Relaxed surfaces of KCa4Ni4Ru8P12 (Cmmm)

Miller indices refer to the conventional cell with roughly a = 5.7 Å, b = 31.2 Å, c = 5.7 Å. A slab's termination, or an adsorbate's site, needn't be the most stable one. Unless it was free, the lattice is the bulk crystal's, which may come from another functional.

A (010) slab (8 Ca, 2 K, 8 Ni, 24 P and 16 Ru atoms), relaxed in r2SCAN:
58
Lattice="8.017 0 0 -0.001 8.017 0 0 0 31.3484" pbc="T T F"
K 0 0 8.072
P 2.004 2.004 9.892
P 6.013 2.004 9.892
P 2.003 6.013 9.892
P 6.012 6.013 9.893
Ru 2.008 0 11.024
Ru 6.009 0 11.025
Ru 0 2.008 11.024
Ru 4.008 1.997 11.013
Ru 1.997 4.008 11.013
Ru 6.019 4.009 11.013
Ru -0.001 6.009 11.025
Ru 4.008 6.02 11.013
P 4.008 4.008 12.14
P 0 0 12.161
P 4.008 0 12.168
P 0 4.008 12.168
Ca 2.006 2.007 13.424
Ca 6.01 2.007 13.425
Ca 2.006 6.01 13.425
Ca 6.01 6.01 13.425
P 0 0 14.562
P 4.009 0 14.565
P -0.001 4.009 14.565
P 4.008 4.009 14.561
Ni 2.003 0.001 15.675
Ni 0.001 2.003 15.675
Ni 4.007 2.006 15.674
Ni 2.005 4.007 15.674
Ni 6.011 4.01 15.673
Ni 4.009 6.011 15.673
Ni 8.015 6.014 15.674
Ni 6.013 8.016 15.674
P 2.004 2.004 16.787
P 6.013 2.004 16.783
P 2.003 6.013 16.783
P 6.012 6.013 16.787
Ca 0.002 0.002 17.924
Ca 4.006 0.002 17.924
Ca 0.002 4.006 17.924
Ca 4.006 4.006 17.924
P 2.004 2.004 19.209
P 6.012 2.004 19.181
P 2.004 6.013 19.181
P 6.012 6.013 19.187
Ru 6.013 0.004 20.324
Ru 4.015 2.004 20.336
Ru 8.01 2.004 20.335
Ru 2.004 4.016 20.336
Ru 6.012 4.005 20.324
Ru 0.003 6.013 20.324
Ru 4.004 6.013 20.324
Ru 2.003 8.01 20.335
P 0 0 21.456
P 4.009 0 21.456
P -0.001 4.009 21.456
P 4.008 4.009 21.456
K 6.012 6.013 23.277

A (131) slab (12 Ca, 3 K, 12 Ni, 36 P and 24 Ru atoms), relaxed in r2SCAN:
87
Lattice="8.017 0 0 -2.005 16.8946 0 0 0 28.2372" pbc="T T F"
Ru 2.004 9.025 7.842
Ru 6.013 9.03 7.842
P 0.001 10.055 8.243
P 4.007 10.054 8.242
P 2.003 7.17 9.121
P 6.016 7.173 9.114
P -0.003 12.186 9.093
P 4.006 12.183 9.091
Ru 4.01 8.147 9.593
Ru 0.001 8.155 9.597
Ni 2.002 12.866 9.784
Ni 6.008 12.87 9.782
Ca -0.009 15.178 10.086
Ca 4.001 15.175 10.066
K 4.022 4.147 10.509
Ca 2.006 10.253 10.541
Ca 6.009 10.257 10.539
P 5.999 1.155 10.886
Ru 0.065 0.427 11.116
Ru 3.927 0.402 11.102
P 2.006 1.513 11.415
Ru 6.017 7.298 11.445
Ni -0.005 12.453 11.362
Ni 4.006 12.465 11.36
Ru 2.003 7.294 11.451
P 4.007 8.346 11.887
P 0.004 8.353 11.888
P 1.992 13.413 11.864
P 6.018 13.425 11.86
P 1.982 15.638 12.614
P 6.024 15.653 12.615
P 0 10.615 12.774
P 4.008 10.62 12.772
P 6.017 5.523 12.941
Ru 3.998 16.7 12.914
P 2.007 5.537 13.007
Ru 0 16.713 13.019
Ru 0.007 6.571 13.346
Ru 4.006 6.569 13.35
Ni 2.006 11.626 13.266
Ni 6.01 11.639 13.259
K -0.001 2.853 14.119
Ca -0.003 13.784 14.071
Ca 4.005 13.811 14.054
Ca 2.005 8.79 14.183
Ca 6.013 8.817 14.166
Ru 2.004 16.032 14.888
Ru 6.003 16.03 14.891
Ni -0.001 10.962 14.978
Ni 4.004 10.975 14.971
P 6.008 0.17 15.23
Ru 6.01 5.888 15.219
P 1.998 0.184 15.296
Ru 2.012 5.901 15.323
P 2.002 11.981 15.465
P 6.01 11.986 15.463
P -0.014 6.948 15.622
P 4.028 6.963 15.623
P 6.006 14.248 16.349
P -0.008 9.176 16.377
P 4.018 9.189 16.373
P 2.003 14.255 16.351
P 6.009 4.193 16.822
Ru -0.007 15.303 16.792
Ru 4.007 15.307 16.786
Ni 2.004 10.136 16.877
Ni 6.015 10.148 16.876
Ru -0.067 5.279 17.122
Ru 4.088 5.304 17.135
P 2.016 4.552 17.351
K 3.993 1.56 17.728
Ca 0.001 12.344 17.698
Ca 4.004 12.348 17.696
Ca 2.009 7.426 18.171
Ca 6.019 7.423 18.151
Ni 0.002 9.731 18.455
Ni 4.008 9.735 18.453
Ru 6.009 14.446 18.64
Ru 2 14.454 18.644
P 2.004 10.418 19.146
P 6.013 10.415 19.145
P -0.006 15.428 19.123
P 4.007 15.431 19.117
P 2.003 12.547 19.995
P 6.009 12.546 19.995
Ru -0.003 13.571 20.395
Ru 4.006 13.576 20.395

A (131) slab (20 Ca, 5 K, 20 Ni, 60 P and 40 Ru atoms), relaxed in r2SCAN:
145
Lattice="8.017 0 0 -2.005 16.8946 0 0 0 35.7292" pbc="T T F"
Ru 2.003 9.039 7.869
Ru 6.013 9.038 7.869
P -0.001 10.066 8.264
P 4.008 10.065 8.263
P 2.002 7.19 9.148
P 6.014 7.19 9.148
P -0.002 12.189 9.12
P 4.007 12.186 9.121
Ru -0.001 8.176 9.627
Ru 4.008 8.168 9.622
Ni 2.003 12.858 9.815
Ni 6.01 12.86 9.815
Ca 4.002 15.146 10.037
Ca -0.007 15.148 10.065
K 4.027 4.166 10.483
Ca 2.007 10.263 10.582
Ca 6.009 10.263 10.582
P 6.003 1.126 10.835
Ru 0.067 0.397 11.067
Ru 3.934 0.373 11.056
P 2.011 1.483 11.356
Ni -0.003 12.442 11.394
Ni 4.008 12.451 11.393
Ru 2.002 7.331 11.474
Ru 6.015 7.331 11.473
P 0 8.384 11.927
P 4.008 8.376 11.924
P 1.994 13.392 11.897
P 6.019 13.4 11.896
P 1.986 15.62 12.586
P 6.026 15.635 12.585
P -0.001 10.61 12.842
P 4.008 10.614 12.842
P 6.012 5.55 12.946
P 2.005 5.552 12.946
Ru 4.001 16.685 12.869
Ru 0.003 16.696 12.971
Ni 2.006 11.622 13.321
Ni 6.01 11.625 13.317
Ru 0 6.582 13.355
Ru 4.008 6.584 13.366
K 0.003 2.828 13.96
Ca -0.001 13.769 14.084
Ca 4.006 13.795 14.067
Ca 2.003 8.809 14.256
Ca 6.013 8.81 14.256
Ru 2.007 16.044 14.848
Ru 6.005 16.036 14.851
Ni 0 10.945 15.086
Ni 4.006 10.951 15.083
P 2 0.205 15.237
P 6.012 0.195 15.172
Ru 2.01 5.852 15.233
Ru 6.007 5.854 15.232
P 2.005 11.987 15.525
P 6.009 11.983 15.522
P 0 6.905 15.644
P 4.008 6.923 15.652
P 2.006 14.286 16.348
P 6.008 14.27 16.344
P -0.001 9.18 16.531
P 4.008 9.185 16.531
P 2.004 4.079 16.711
P 6.013 4.084 16.708
Ru -0.008 15.342 16.738
Ru 4.012 15.351 16.736
Ni 2.002 10.222 16.956
Ni 6.014 10.222 16.957
Ru 0.001 5.122 17.113
Ru 4.008 5.128 17.106
Ca -0.002 12.367 17.766
Ca 4.008 12.37 17.765
K 4.008 1.427 17.865
Ca 2.003 7.377 17.964
Ca 6.013 7.38 17.963
Ru 2.003 14.62 18.623
Ru 6.01 14.625 18.616
Ni -0.003 9.526 18.772
Ni 4.009 9.526 18.773
Ru 1.999 4.397 18.993
Ru 6.019 4.406 18.991
P -0.002 15.664 19.021
P 4.007 15.669 19.018
P 2.003 10.562 19.199
P 6.011 10.567 19.198
P 0.003 5.478 19.385
P 4.005 5.462 19.381
P 2.003 12.825 20.077
P 6.011 12.843 20.086
P 0.001 7.765 20.207
P 4.006 7.761 20.205
P 6.016 2.648 20.492
Ru 0.004 13.894 20.497
Ru 4.001 13.896 20.496
P 2.004 2.658 20.558
Ni 2.005 8.796 20.647
Ni 6.011 8.803 20.643
Ru 0.006 3.711 20.878
Ru 4.004 3.704 20.882
Ca -0.002 10.938 21.474
Ca 4.008 10.939 21.473
Ca 6.012 5.979 21.645
Ca 2.005 5.953 21.663
K 8.013 0.026 21.769
Ni 0.001 8.123 22.412
Ni 4.005 8.126 22.408
Ru 2.002 13.163 22.363
Ru 6.011 13.165 22.374
Ru 6.008 3.052 22.758
P -0.001 14.198 22.783
P 4.006 14.196 22.783
Ru 2.01 3.063 22.86
P 2.003 9.134 22.887
P 6.012 9.138 22.887
P -0.015 4.113 23.144
P 4.025 4.128 23.144
P -0.008 6.348 23.834
P 4.017 6.356 23.832
P 2.003 11.372 23.806
P 6.011 11.364 23.803
Ni 2.003 7.296 24.336
Ni 6.014 7.306 24.335
Ru -0.004 12.417 24.256
Ru 4.009 12.417 24.256
P 6.005 1.371 24.373
Ru -0.068 2.456 24.662
Ru 4.082 2.48 24.673
P 2.013 1.727 24.894
Ca 0.002 9.484 25.147
Ca 4.004 9.484 25.147
K 1.984 15.582 25.246
Ca 2.009 4.602 25.692
Ca 6.018 4.6 25.664
Ni 0.001 6.888 25.915
Ni 4.008 6.89 25.914
Ru 2.003 11.58 26.108
Ru 6.012 11.572 26.103
P 2.004 7.562 26.608
P 6.013 7.559 26.609
P -0.003 12.558 26.581
P 4.009 12.558 26.581
P 2.003 9.683 27.466
P 6.012 9.682 27.465
Ru -0.002 10.709 27.86
Ru 4.008 10.709 27.86

A (041) slab (12 Ca, 3 K, 12 Ni, 36 P and 24 Ru atoms), relaxed in r2SCAN:
87
Lattice="5.6685 0 0 -2.8343 19.438 0 0 0 28.8789" pbc="T T F"
P 2.834 2.556 7.935
Ru 1.386 4.248 8.322
Ru 4.282 4.248 8.322
P 0 16.709 8.369
Ca 0 1.49 8.514
P 2.834 5.992 8.631
P 0 11.543 8.677
Ca 2.834 15.844 8.673
Ni -1.207 18.394 9.147
Ni 1.207 18.394 9.147
Ru -1.495 13.08 9.187
Ru 1.495 13.08 9.187
P 2.834 0.77 9.383
K 2.834 9.574 9.634
P 0 14.788 9.644
P 0 4.23 10.086
Ru 1.418 6.027 10.464
Ru 4.251 6.027 10.464
P 2.834 18.323 10.572
Ca 2.834 3.3 10.81
P 0 7.774 10.928
P 2.834 12.808 11.013
Ni 1.344 0.631 11.108
Ni 4.324 0.631 11.108
Ca 0 17.34 11.396
Ru -1.415 14.605 11.479
Ru 1.415 14.605 11.479
P 0 2.353 11.574
P 2.834 16.314 12.006
P 2.834 5.978 12.276
Ru 1.415 7.736 12.751
Ru 4.253 7.736 12.751
P 2.834 0.511 12.874
Ca 0 4.952 13.047
P 2.834 9.467 13.238
Ni 1.47 2.271 13.331
Ni 4.198 2.271 13.331
P 0 14.505 13.28
Ca 2.834 19.027 13.575
P 2.834 4.02 13.78
Ru -1.42 16.241 13.83
Ru 1.42 16.241 13.83
P 0 17.999 14.321
K 2.834 12.824 14.439
P 0 7.649 14.558
Ru 1.42 9.407 15.048
Ru 4.249 9.407 15.048
P 0 2.19 15.099
Ca 2.834 6.622 15.304
Ni 1.364 3.94 15.548
Ni 4.304 3.94 15.548
P 0 11.143 15.599
P 2.834 16.181 15.64
Ca 2.834 1.258 15.832
P 0 5.699 16.005
Ru -1.415 17.912 16.128
Ru 1.415 17.912 16.128
P 0 0.232 16.603
P 2.834 9.334 16.873
P 2.834 3.857 17.304
Ru -1.415 11.043 17.4
Ru 1.415 11.043 17.4
Ca 0 8.308 17.483
Ni 1.49 5.579 17.77
Ni 4.179 5.579 17.77
P 2.834 12.84 17.865
P 0 17.874 17.951
Ca 0 2.91 18.069
P 2.834 7.325 18.307
Ru 1.417 0.183 18.415
Ru 4.252 0.183 18.415
P 2.834 1.98 18.792
P 0 10.86 19.235
K 2.834 16.074 19.245
P 0 5.44 19.496
Ni 1.207 7.254 19.732
Ni 4.462 7.254 19.732
Ru -1.495 12.568 19.692
Ru 1.495 12.568 19.692
P 0 0.218 20.248
Ca 2.834 9.804 20.206
P 0 14.105 20.201
Ca 2.834 4.72 20.364
P 0 8.94 20.51
Ru 1.448 1.963 20.557
Ru 4.22 1.963 20.557
P 0 3.654 20.943

A (151) slab (16 Ca, 4 K, 16 Ni, 48 P and 32 Ru atoms), relaxed in r2SCAN:
116
Lattice="8.017 0 0 2.003 18.7003 0 0 0 29.0079" pbc="T T F"
Ru 2.002 15.857 7.876
Ru 6.011 15.856 7.876
Ca 6.01 4.838 8.195
Ca 2.001 4.862 8.223
P 4.007 16.782 8.459
P 8.015 16.783 8.457
P 2 13.799 8.765
P 6.013 13.797 8.764
Ni 2.003 1.941 9.1
Ni 6.012 1.952 9.104
P 4.001 2.862 9.204
P 8.023 2.868 9.203
P 6.005 7.575 9.256
Ru 3.937 6.825 9.399
Ru 8.083 6.845 9.412
Ru 4.007 14.658 9.422
Ru 8.015 14.667 9.428
K 4.019 10.626 9.465
P 4.006 18.593 9.819
P 8.015 18.596 9.812
P 2.012 7.847 9.917
Ni 4.009 0.869 10.286
Ni 8.015 0.871 10.284
P 3.993 4.876 10.537
P 8.029 4.894 10.541
Ca 2.004 16.597 10.756
Ca 6.009 16.596 10.757
Ru 6.005 5.869 11.04
Ru 2.01 5.862 11.142
Ru 2 13.497 11.072
Ru 6.013 13.492 11.071
Ca 2.003 2.774 11.648
Ca 6.011 2.807 11.638
P 4.008 14.432 11.711
P 8.014 14.439 11.714
Ni 4.007 18.469 12.096
Ni 8.014 18.475 12.088
P 6.01 11.449 12.151
P 2.002 11.459 12.151
P 4.009 0.738 12.617
P 8.014 0.735 12.614
K 8 8.596 12.685
Ru 4.011 4.832 12.842
Ru 8.011 4.825 12.844
Ru 4.008 12.381 12.767
Ru 8.014 12.382 12.758
P 4.007 16.455 13.076
P 8.014 16.459 13.073
P 2.001 5.782 13.448
P 6.011 5.782 13.381
Ni 2.003 17.418 13.667
Ni 6.011 17.417 13.67
P 8.012 2.791 13.943
P 4.011 2.805 13.953
Ca 2.001 14.402 14.063
Ca 6.011 14.398 14.065
Ru 2.008 11.279 14.451
Ru 6.005 11.269 14.452
Ru 1.997 3.758 14.557
Ru 6.017 3.767 14.556
Ca 2.004 0.635 14.945
Ca 6.01 0.639 14.943
P 4.01 12.246 15.065
P 8.011 12.232 15.055
Ni 4.005 16.319 15.34
Ni 8.014 16.32 15.338
P 2.004 9.255 15.56
P 6.011 9.255 15.627
P 2.001 17.282 15.932
P 6.011 17.278 15.934
Ru 4.008 2.655 16.25
Ru 8.014 2.656 16.24
Ru 4.011 10.212 16.164
Ru 8.011 10.205 16.166
K 4.022 6.441 16.323
P 4.008 14.301 16.394
P 8.013 14.299 16.391
P 2.003 3.578 16.857
P 6.011 3.588 16.857
Ni 2.001 15.268 16.912
Ni 6.011 15.262 16.92
P 4.008 0.597 17.293
P 8.014 0.605 17.297
Ca 6.011 12.23 17.37
Ca 2.002 12.262 17.36
Ru 2.005 1.54 17.935
Ru 6.009 1.545 17.937
Ru 1.995 9.174 17.866
Ru 6.017 9.168 17.968
Ca 4.004 17.14 18.251
Ca 8.016 17.141 18.251
P 3.993 10.143 18.467
P 8.029 10.161 18.471
Ni 4.007 14.165 18.723
Ni 8.013 14.168 18.722
P 1.993 7.19 19.091
P 2.002 15.144 19.189
P 6.01 15.141 19.196
K 8.003 4.411 19.543
Ru 4.007 0.37 19.58
Ru 8.015 0.379 19.586
Ru 3.939 8.191 19.596
Ru 8.085 8.212 19.609
P 6.017 7.461 19.752
P 3.999 12.169 19.804
P 8.021 12.175 19.804
Ni 2.002 13.096 19.908
Ni 6.01 13.084 19.904
P 2.005 1.238 20.243
P 6.009 1.239 20.243
P 2.001 16.955 20.549
P 6.01 16.954 20.551
Ca 2.004 10.174 20.785
Ca 6.012 10.199 20.813
Ru 4.006 17.88 21.132
Ru 8.014 17.881 21.132

A (111) slab (12 Ca, 3 K, 12 Ni, 36 P and 24 Ru atoms), relaxed in r2SCAN:
87
Lattice="8.017 0 0 2.004 15.9151 0 0 0 26.9562" pbc="T T F"
P 2.003 3.285 7.629
P 6.017 2.94 7.81
Ru 4.067 4.021 8.037
Ru 7.959 4.029 8.038
Ca 2.001 6.372 8.112
Ca 6.015 6.398 8.126
P 2.004 9.496 8.607
P 6.012 9.491 8.609
P 2.003 11.78 8.81
P 6.013 11.768 8.824
Ni 4.007 8.564 8.904
Ni 8.018 8.566 8.906
Ru 4.017 12.867 8.95
Ru 8.008 12.87 8.951
K 3.991 0.537 9.496
Ru 2.002 3.715 9.937
Ru 6.016 3.669 10.005
P 4.023 4.805 10.152
P 8.002 4.809 10.151
P 4.015 7.121 10.499
P 8.01 7.125 10.503
Ni 2.005 8.199 10.489
Ni 6.012 8.208 10.502
Ca 4.002 10.53 10.777
Ca 8.023 10.532 10.779
Ru 2.004 12.845 10.901
Ru 6.012 12.839 10.906
P 4.009 13.929 10.933
P 8.016 13.93 10.938
P 2.006 2.322 11.828
P 6.009 2.294 11.865
Ru 4.004 3.409 11.992
Ru 8.02 3.407 11.985
Ca 2.002 5.769 12.275
Ca 6.015 5.778 12.293
Ni 4.008 8.054 12.567
Ni 8.017 8.059 12.574
P 2.003 9.182 12.591
P 6.013 9.188 12.595
P 2.002 11.609 12.849
P 6.015 11.597 12.849
Ru 4.011 12.739 12.943
Ru 8.014 12.742 12.949
K 0 0 13.478
Ru 2.007 3.173 14.007
Ru 6.01 3.176 14.013
P 4.006 4.318 14.107
P 8.019 4.306 14.107
P 4.008 6.727 14.361
P 8.018 6.733 14.365
Ni 2.004 7.856 14.382
Ni 6.013 7.861 14.39
Ca 4.006 10.137 14.663
Ca 8.019 10.146 14.681
Ru 2.001 12.509 14.971
Ru 6.017 12.506 14.965
P 4.012 13.621 15.091
P 8.015 13.593 15.129
P 2.005 1.985 16.019
P 6.012 1.986 16.023
Ru 4.009 3.076 16.05
Ru 8.017 3.071 16.055
Ca 1.998 5.383 16.177
Ca 6.019 5.385 16.18
Ni 4.009 7.707 16.454
Ni 8.016 7.716 16.467
P 2.011 8.79 16.453
P 6.006 8.794 16.457
P 2.019 11.106 16.805
P 5.998 11.11 16.804
Ru 4.005 12.246 16.951
Ru 8.019 12.2 17.019
K 6.03 15.378 17.46
Ru 2.013 3.045 18.005
Ru 6.004 3.048 18.006
Ni 2.003 7.35 18.05
P 4.008 4.147 18.132
P 8.018 4.135 18.146
Ni 6.014 7.351 18.052
P 4.009 6.424 18.347
P 8.017 6.419 18.349
Ca 4.006 9.517 18.83
Ca 8.02 9.544 18.845
Ru 2.062 11.886 18.919
Ru 5.954 11.894 18.919
P 4.004 12.975 19.147
P 8.018 12.63 19.327

A (171) slab (16 Ca, 4 K, 16 Ni, 48 P and 32 Ru atoms), relaxed in r2SCAN with the first 74 atoms held:
116
Lattice="8.017 0 0 -2.006 21.1213 0 0 0 32.229" pbc="T T F"
Ru -0.003 19.734 12.27
Ru 4.005 19.726 12.279
Ni 6.012 4.749 12.37
Ni 2.001 4.75 12.368
Ca 2.002 7.763 12.366
Ca 6.01 7.763 12.366
P 2.002 2.59 13.131
P 6.011 2.587 13.128
P -0.002 5.581 13.108
P 4.006 5.578 13.105
Ru 2.007 18.399 13.773
Ru 6.004 18.399 13.773
Ca -0.002 0.404 13.87
Ca 4.007 0.404 13.87
Ni -0.003 3.419 13.866
Ni 4.008 3.417 13.868
Ru -0.002 9.563 13.957
Ru 4.006 9.555 13.966
P 2.001 16.228 14.525
P 6.01 16.228 14.525
P -0.003 19.244 14.524
P 4.005 19.259 14.537
K 4.006 13.313 14.616
P -0.002 7.382 14.709
P 4.006 7.367 14.695
P 2.002 10.398 14.707
P 6.01 10.398 14.707
Ru -0.003 17.063 15.276
Ru 4.006 17.071 15.266
Ni 2.004 2.086 15.366
Ni 6.01 2.088 15.365
Ca 2.002 5.101 15.362
Ca 6.011 5.101 15.362
Ru 2.008 8.228 15.46
Ru 6.005 8.228 15.46
P -0.002 2.915 16.101
P 4.007 2.918 16.104
P -0.003 21.045 16.125
P 4.005 21.049 16.128
Ru 1.996 15.736 16.769
Ru 6.016 15.736 16.769
Ni 0 0.755 16.864
Ni 4.006 0.756 16.863
Ca 2.001 18.863 16.867
Ca 6.01 18.863 16.867
Ru -0.002 6.892 16.963
Ru 4.007 6.9 16.953
P 2.002 13.565 17.522
P 6.01 13.565 17.522
P -0.003 16.596 17.534
P 4.006 16.581 17.52
K -0.002 10.651 17.613
P -0.002 4.705 17.692
P 4.007 4.72 17.705
P 2.002 7.736 17.704
P 6.011 7.736 17.704
Ru -0.002 14.409 18.263
Ru 4.006 14.401 18.272
Ca 2.003 2.438 18.359
Ca 6.011 2.438 18.359
Ni -0.004 20.546 18.361
Ni 4.007 20.545 18.363
Ru 1.997 5.565 18.456
Ru 6.017 5.565 18.456
P -0.001 0.256 19.101
P 4.007 0.252 19.098
P -0.003 18.386 19.124
P 4.006 18.383 19.121
Ru -0.001 4.238 19.95
Ca 2.002 16.2 19.863
Ca 6.01 16.2 19.863
Ni 2.003 19.213 19.861
Ni 6.009 19.215 19.859
Ru 4.007 4.23 19.959
Ru -0.001 2.772 7.919
Ru 4.006 2.772 7.92
P 0.002 0.606 8.512
P 4.004 0.607 8.512
P 2.002 3.614 8.631
P 6.011 3.625 8.623
K 4.005 19.036 8.721
Ru 2.003 1.369 9.29
Ru 6.011 1.376 9.287
P 2.002 5.338 10.134
P 6.011 5.338 10.135
Ru 1.997 21.082 10.752
Ru 6.013 21.082 10.753
Ca -0.003 3.038 10.871
Ca 4.008 3.038 10.871
Ni -0.002 5.768 10.997
Ni 4.006 5.768 10.995
P 2.003 0.802 11.533
P 6.011 0.791 11.529
P 2.002 18.893 11.513
P 6.009 18.893 11.513
K -0.003 16.172 11.871
P -0.001 2.059 20.71
P 4.007 2.053 20.708
P 2.003 5.05 20.699
P 6.012 5.05 20.699
Ni -0.003 18.198 21.233
Ni 4.006 18.197 21.231
Ca -0.004 20.942 21.347
Ca 4.006 20.942 21.347
Ru 2.004 2.884 21.485
Ru 6.011 2.884 21.485
P 2.002 18.619 22.09
P 6.009 18.619 22.089
Ru -0.001 1.46 22.942
Ru 4.007 1.458 22.941
P 2.002 20.345 23.578
P 6.01 20.347 23.577
P 2.003 2.218 23.721
P 6.011 2.219 23.721
Ru 2.003 0.048 24.305
Ru 6.012 0.048 24.306

A (130) slab (12 Ca, 3 K, 12 Ni, 36 P and 24 Ru atoms), relaxed in r2SCAN with the first 33 atoms held:
87
Lattice="5.6692 0 0 0 17.9324 0 0 0 30.0459" pbc="T T F"
P 2.835 10.007 12.002
P 2.835 4.553 12.284
P 0 17.411 12.771
P 0 11.961 13.055
P 0 6.537 13.353
Ru 1.422 15.753 13.482
Ru 4.248 15.753 13.482
Ca 2.835 12.964 13.595
Ni 1.416 10.31 13.775
Ni 4.254 10.31 13.775
Ca 2.835 7.656 13.956
Ru 1.422 4.867 14.068
Ru 4.248 4.867 14.068
P 0 14.083 14.198
P 0 8.659 14.496
P 0 3.209 14.78
P 2.835 16.067 15.266
P 2.835 10.613 15.548
P 2.835 5.211 15.858
Ru 1.422 14.405 15.985
Ru 4.248 14.405 15.985
Ca 0 11.62 16.09
K 0 0 16.271
Ni 1.416 8.966 16.271
Ni 4.254 8.966 16.271
Ca 0 6.312 16.451
Ru 1.422 3.528 16.556
Ru 4.248 3.528 16.556
P 2.835 12.722 16.684
P 2.835 7.319 16.993
P 2.835 1.865 17.275
P 0 14.723 17.762
P 0 9.273 18.046
P 0 1.684 7.612
P 0 14.588 8.159
Ca 2.835 15.474 8.335
Ru 1.493 0.342 8.49
Ru 4.176 0.342 8.49
P 0 9.223 8.486
Ca 2.835 10.378 8.871
Ru 1.449 7.618 9.145
Ru 4.22 7.618 9.145
Ni 1.207 13.002 9.131
Ni 4.462 13.002 9.131
P 0 16.653 9.189
P 0 11.234 9.614
P 0 5.954 9.742
P 2.835 0.86 10.278
P 2.835 13.265 10.533
P 2.835 7.919 10.884
Ru 1.417 17.085 10.976
Ru 4.252 17.085 10.976
K 0 2.699 11.125
Ca 0 14.341 11.219
Ni 1.473 11.62 11.306
Ni 4.197 11.62 11.306
Ca 0 8.947 11.443
Ru 1.417 6.212 11.556
Ru 4.253 6.212 11.556
P 2.835 15.438 11.686
P 0 3.822 18.354
Ru 1.422 13.065 18.487
Ru 4.247 13.065 18.487
Ca 2.835 10.323 18.603
Ni 1.36 7.657 18.744
Ni 4.309 7.657 18.744
Ca 2.835 4.922 18.832
Ru 1.423 2.185 19.066
Ru 4.247 2.185 19.066
P 0 11.367 19.167
P 0 6.007 19.515
P 0 0.466 19.74
P 2.835 13.332 20.31
P 2.835 8.036 20.437
P 2.835 2.598 20.867
Ni 1.629 6.264 20.918
Ni 4.04 6.264 20.918
Ru 1.393 11.662 20.904
Ru 4.276 11.662 20.904
Ca 0 8.897 21.174
K 0 15.375 21.223
Ru 1.338 0.955 21.526
Ru 4.331 0.955 21.526
P 2.835 10.048 21.571
Ca 0 3.773 21.686
P 2.835 4.675 21.89
P 2.835 17.418 22.202

A (150) slab (12 Ca, 3 K, 12 Ni, 36 P and 24 Ru atoms), relaxed in r2SCAN with the first 35 atoms held:
87
Lattice="5.6692 0 0 0 21.2155 0 0 0 28.689" pbc="T T F"
P 0 18.399 11.998
Ru 1.422 7.998 12.189
Ru 4.248 7.998 12.189
Ru 1.422 16.608 12.301
Ru 4.248 16.608 12.301
P 2.835 6.197 12.472
P 0 14.829 12.603
Ca 2.835 19.345 12.848
P 0 2.526 12.985
Ni 1.416 0.751 13.297
Ni 4.254 0.751 13.297
K 0 11.359 13.297
P 0 20.193 13.608
Ca 2.835 3.373 13.746
P 0 7.889 13.991
P 2.835 16.521 14.121
Ru 1.422 6.11 14.292
Ru 4.248 6.11 14.292
Ru 1.422 14.721 14.404
Ru 4.248 14.721 14.404
P 0 4.319 14.595
P 2.835 12.936 14.712
Ca 0 17.452 14.957
P 2.835 0.629 15.091
Ni 1.416 20.074 15.406
Ni 4.254 20.074 15.406
P 2.835 18.303 15.721
Ca 0 1.48 15.855
P 2.835 5.996 16.1
P 0 14.613 16.217
Ru 1.422 4.211 16.408
Ru 4.248 4.211 16.408
Ru 1.422 12.822 16.519
Ru 4.248 12.822 16.519
P 2.835 2.411 16.691
P 0 0.935 7.903
Ru 1.447 20.432 8.164
Ru 4.222 20.432 8.164
P 0 18.666 8.343
Ca 2.835 1.963 8.559
P 0 6.248 8.866
Ca 2.835 7.074 9.271
K 0 15.019 9.292
Ni 1.205 4.466 9.42
Ni 4.464 4.466 9.42
P 0 2.628 9.475
P 0 11.346 9.639
P 2.835 20.308 9.923
Ru 1.494 9.783 10.081
Ru 4.175 9.783 10.081
Ru 1.413 18.495 10.168
Ru 4.256 18.495 10.168
P 0 8.032 10.352
P 2.835 16.716 10.478
Ca 0 21.188 10.711
P 2.835 4.372 10.84
Ni 1.483 2.59 11.21
Ni 4.186 2.59 11.21
P 2.835 0.838 11.525
Ca 0 5.271 11.763
P 2.835 9.83 11.933
P 0 10.992 16.77
Ca 2.835 15.542 16.942
P 0 19.984 17.176
Ni 1.345 18.23 17.493
Ni 4.324 18.23 17.493
K 0 7.656 17.628
P 0 16.442 17.857
Ca 2.835 20.847 17.993
P 0 4.086 18.216
P 2.835 12.802 18.363
Ru 1.421 2.313 18.518
Ru 4.248 2.313 18.518
Ru 1.338 11.052 18.623
Ru 4.331 11.052 18.623
P 0 0.506 18.774
P 2.835 9.465 18.938
P 2.835 18.193 19.221
Ni 1.63 16.358 19.277
Ni 4.039 16.358 19.277
Ca 0 13.753 19.442
P 2.835 14.583 19.847
Ca 0 18.854 20.148
P 2.835 2.134 20.342
Ru 1.387 0.377 20.535
Ru 4.282 0.377 20.535
P 2.835 19.876 20.799
